Relaxed structures: Imm2 Cu2SnTe3(010) on I-42d AgInS2(101)

3 cells of Cu2SnTe3(010) on 2 of AgInS2(101), with [001] along [010]; the film is strained by −2.7% and −2.9% in the plane and +2.6% along its normal. The learned potential PET-MAD placed the film on the substrate, for up to three pairs of terminations. DFT then relaxed up to 6 Å on each side of the interface, with the rest of the substrate held and the rest of the film rigid, and the same atoms of each slab alone.

The interface (20 Ag, 12 Cu, 20 In, 40 S, 6 Sn and 18 Te atoms), relaxed in r2SCAN+rVV10:
116
Lattice="5.8769 0 0 0 12.673 0 0 0 51.84" pbc="T T F"
S 1.857 1.02 6.579
S 4.795 7.356 6.579
Ag 3.044 5.902 7.194
Ag 0.106 12.238 7.194
Ag 0.291 2.361 7.932
Ag 3.229 8.698 7.932
S 1.327 4.72 8.311
S 4.266 11.057 8.311
In 2.853 0.431 8.719
In 5.792 6.768 8.719
S 4.291 2.314 9.521
S 1.353 8.65 9.521
In 2.939 4.29 10.167
In 0.001 10.626 10.167
S 4.428 6.169 10.731
S 1.49 12.505 10.731
Ag 0 1.772 11.448
Ag 2.938 8.108 11.448
S 1.529 3.696 12.099
S 4.468 10.033 12.099
Ag 0 5.621 12.749
Ag 2.938 11.958 12.749
S 4.408 1.238 13.454
S 1.469 7.574 13.454
In 2.938 3.134 14.051
In 0 9.471 14.051
S 4.348 5.059 14.702
S 1.409 11.396 14.702
In 0 0.647 15.353
In 2.938 6.984 15.353
S 1.469 2.544 15.95
S 4.408 8.881 15.95
Ag 0 4.497 16.654
Ag 2.938 10.833 16.654
S 4.468 0.085 17.305
S 1.529 6.422 17.305
Ag 2.938 2.01 17.956
Ag 0 8.347 17.956
S 4.408 3.963 18.66
S 1.469 10.299 18.66
In 2.938 5.86 19.258
In 0 12.196 19.258
S 1.409 1.448 19.909
S 4.348 7.785 19.909
In 0 3.373 20.56
In 2.938 9.709 20.56
S 1.469 5.27 21.157
S 4.408 11.606 21.157
Ag 2.938 0.886 21.861
Ag 0 7.222 21.861
S 4.468 2.811 22.512
S 1.529 9.147 22.512
Ag 2.938 4.735 23.163
Ag 0 11.072 23.163
S 1.469 0.352 23.867
S 4.408 6.688 23.867
In 0 2.248 24.465
In 2.938 8.585 24.465
S 1.409 4.173 25.116
S 4.348 10.51 25.116
In 0 6.098 25.766
In 2.938 12.435 25.766
S 4.35 1.697 26.351
S 1.482 7.982 26.387
Ag 2.887 3.678 27.152
Ag 5.731 9.832 27.151
S 4.409 5.647 27.66
S 1.59 11.689 27.712
Ag 5.738 0.69 28.252
Ag 2.753 7.469 28.57
S 1.051 2.987 28.836
S 4.441 9.32 29.257
In 5.857 5.128 29.631
In 2.9 11.187 29.776
In 3.16 2.548 29.937
S 4.313 0.488 30.324
S 1.414 6.834 30.623
S 3.847 4.595 30.95
In 0.06 8.809 31.212
S 1.487 10.784 31.752
Te 4.271 8.457 33.516
Te 4.853 4.13 33.645
Cu 2.882 10.674 33.559
Te 4.59 12.606 33.58
Cu 3.538 6.161 34.235
Cu 3.583 2.085 34.363
Sn 0.015 8.37 35.935
Te 1.872 10.505 35.958
Sn 5.825 12.587 36.031
Te 1.913 6.254 36.143
Te 1.885 1.997 36.199
Sn 0.032 4.115 36.176
Cu 3.068 10.47 38.241
Cu 3.172 2.007 38.391
Cu 3.158 6.319 38.37
Te 4.532 8.414 38.385
Te 4.457 4.164 38.517
Te 4.493 12.551 38.462
Te 1.553 2.034 40.328
Te 1.553 6.259 40.328
Te 1.553 10.483 40.328
Cu 0.189 4.148 40.446
Cu 0.189 8.372 40.446
Cu 0.189 12.597 40.446
Te 4.81 4.146 42.665
Te 4.81 8.371 42.665
Te 4.81 12.595 42.665
Sn 2.934 2.032 42.762
Sn 2.934 6.257 42.762
Sn 2.934 10.481 42.762
Cu 0.662 4.149 44.483
Cu 0.662 8.373 44.483
Cu 0.662 12.597 44.483
Te 1.771 2.034 45.251
Te 1.771 6.258 45.251
Te 1.771 10.483 45.251

The strained slab of Imm2 Cu2SnTe3(010) alone (12 Cu, 6 Sn and 18 Te atoms), relaxed in r2SCAN+rVV10:
36
Lattice="5.8769 0 0 0 12.673 0 0 0 25.6" pbc="T T F"
Te 4.671 4.16 6.959
Te 4.671 8.384 6.959
Te 4.672 12.609 6.96
Cu 3.582 2.048 7.752
Cu 3.581 6.272 7.752
Cu 3.582 10.497 7.752
Sn 5.874 4.161 9.425
Sn 5.874 8.386 9.425
Sn 5.874 12.61 9.426
Te 1.87 2.049 9.57
Te 1.87 6.273 9.57
Te 1.87 10.498 9.57
Cu 3.131 2.044 11.781
Te 4.495 4.156 11.842
Cu 3.132 6.268 11.781
Te 4.495 8.38 11.842
Cu 3.132 10.492 11.781
Te 4.495 12.605 11.842
Te 1.534 2.037 13.747
Te 1.534 6.262 13.747
Te 1.534 10.486 13.747
Cu 0.17 4.151 13.865
Cu 0.17 8.375 13.865
Cu 0.17 12.599 13.865
Te 4.791 4.149 16.083
Te 4.791 8.373 16.083
Te 4.791 12.598 16.083
Sn 2.915 2.035 16.18
Sn 2.915 6.26 16.18
Sn 2.915 10.484 16.18
Cu 0.643 4.151 17.901
Cu 0.643 8.376 17.901
Cu 0.643 12.6 17.901
Te 1.752 2.037 18.669
Te 1.752 6.261 18.669
Te 1.752 10.486 18.669

The interface (20 Ag, 12 Cu, 20 In, 40 S, 6 Sn and 18 Te atoms), relaxed in r2SCAN+rVV10:
116
Lattice="5.8769 0 0 0 12.673 0 0 0 51.84" pbc="T T F"
S 1.343 4.84 6.632
S 4.282 11.176 6.632
S 4.412 2.443 7.538
S 1.473 8.779 7.538
In 3.315 0.31 7.835
In 0.377 6.646 7.835
In 2.949 4.234 8.35
In 0.01 10.57 8.35
S 4.25 6.24 9.145
S 1.311 12.576 9.145
Ag 5.675 1.953 9.655
Ag 2.737 8.29 9.655
S 1.563 3.679 10.366
S 4.501 10.016 10.366
Ag 0.02 5.591 10.985
Ag 2.958 11.927 10.985
S 4.408 1.238 11.737
S 1.469 7.574 11.737
In 2.938 3.134 12.335
In 0 9.471 12.335
S 4.348 5.059 12.985
S 1.409 11.396 12.985
In 0 0.647 13.636
In 2.938 6.984 13.636
S 1.469 2.544 14.234
S 4.408 8.881 14.234
Ag 0 4.497 14.938
Ag 2.938 10.833 14.938
S 4.468 0.085 15.589
S 1.529 6.422 15.589
Ag 2.938 2.01 16.239
Ag 0 8.347 16.239
S 4.408 3.963 16.944
S 1.469 10.299 16.944
In 2.938 5.86 17.541
In 0 12.196 17.541
S 1.409 1.448 18.192
S 4.348 7.785 18.192
In 0 3.373 18.843
In 2.938 9.709 18.843
S 1.469 5.27 19.441
S 4.408 11.606 19.441
Ag 2.938 0.886 20.145
Ag 0 7.222 20.145
S 4.468 2.811 20.796
S 1.529 9.147 20.796
Ag 2.938 4.735 21.446
Ag 0 11.072 21.446
S 1.469 0.352 22.15
S 4.408 6.688 22.15
In 0 2.248 22.748
In 2.938 8.585 22.748
S 1.409 4.173 23.399
S 4.348 10.51 23.399
In 0 6.098 24.05
In 2.938 12.435 24.05
S 4.408 1.658 24.647
S 1.469 7.995 24.647
Ag 2.938 3.611 25.351
Ag 0 9.948 25.351
S 4.468 5.536 26.002
S 1.529 11.872 26.002
Ag 5.843 1.099 26.711
Ag 2.869 7.414 26.697
S 1.428 3.098 27.272
S 4.455 9.325 27.4
In 2.934 11.195 27.906
In 5.864 4.974 27.963
S 4.199 0.541 28.567
S 1.459 6.828 28.727
In 2.892 2.551 29.215
In 5.823 8.694 29.383
S 4.292 4.508 29.837
S 1.507 10.595 29.846
Ag 0.316 0.046 29.926
S 1.169 2.131 30.868
Ag 2.756 6.336 30.924
Ag 0.407 4.464 31.466
S 4.772 7.968 31.482
Ag 2.999 9.572 31.594
Te 1.426 6.191 33.369
Te 2.046 1.868 33.483
Cu 5.783 8.303 33.482
Te 1.441 10.345 33.671
Cu 0.706 3.886 34.173
Cu 0.651 12.65 34.31
Sn 2.964 5.851 35.836
Te 4.778 8.059 35.865
Sn 2.974 10.227 35.99
Sn 2.956 1.768 36.107
Te 4.949 3.833 36.112
Te 4.864 12.356 36.165
Cu 0.141 8.076 38.146
Cu 0.281 3.944 38.349
Te 1.647 6.042 38.317
Te 1.588 10.152 38.391
Cu 0.283 12.288 38.352
Te 1.556 1.777 38.487
Te 4.528 3.866 40.276
Te 4.528 8.091 40.276
Te 4.528 12.315 40.276
Cu 3.164 1.755 40.394
Cu 3.164 5.98 40.394
Cu 3.164 10.204 40.394
Te 1.908 1.754 42.612
Te 1.908 5.978 42.612
Te 1.908 10.202 42.612
Sn 0.032 3.864 42.71
Sn 0.032 8.088 42.71
Sn 0.032 12.313 42.71
Cu 3.637 1.756 44.43
Cu 3.637 5.98 44.43
Cu 3.637 10.204 44.43
Te 4.745 3.866 45.198
Te 4.745 8.09 45.198
Te 4.745 12.314 45.198
